Hexagonal Sc2AgGeN4 from first principles

The formula and the starting structure were drawn at random, so another structure may well be more stable.

How was it computed?
Structure relaxed by PBEsol in the program VASP. Relaxed separately: the machine-learned potential SevenNet-0.

Computing times, on virtual CPUs of a shared server
Method | k-points | One run
PBEsol (VASP) | 12×12×4 | 3 min on 1 CPU
r2SCAN (VASP) | 12×12×4 | 4.7 min on 2 CPUs
SevenNet-0 | n/a | under 1 s on 1 CPU
One run is the wall time to compute the 8-atom cell from scratch, at fixed geometry with those k-points, plus any analysis of its bands, orbitals and charges, which differs between methods.

The density of states is a broadened average over interpolated bands, and can be 20% or more from the value at the Fermi level itself. The orbitals' densities at the program's own Fermi level add up to more than the PBEsol density of states. Two such values in three are over 10% too low, and some by half. The k-mesh alone can make changes of about 3% in the density of states, so its trend here is hardly resolved.

Where are the atoms?
The crystal is hexagonal (P-6m2). Its primitive cell in fractional coordinates:
a, b, c = 3.591, 3.591, 9.136 Å; α, β, γ = 90°, 90°, 120°
N 0.3333 0.6667 0
N 0.6667 0.3333 0.2123
N 0.3333 0.6667 0.5
N 0.6667 0.3333 0.7877
Sc 0.3333 0.6667 0.2557
Sc 0.3333 0.6667 0.7443
Ge 0.6667 0.3333 0
Ag 0.6667 0.3333 0.5

What does the calculation predict?
Property | PBEsol | SevenNet-0
Formation energy (eV/atom) | −0.640 | −0.611
Volume per atom (Å³) | 12.75 | 13.41
Bulk modulus (GPa) | n/a | 153
Density of states at E_F (states/eV per atom) | 0.20 | n/a

It has no band gap in PBEsol, and the states at the Fermi level are mainly N p and Ag d.

What is known of its stability?
At 0 K, SevenNet-0 finds no imaginary vibration in a supercell of 32 atoms.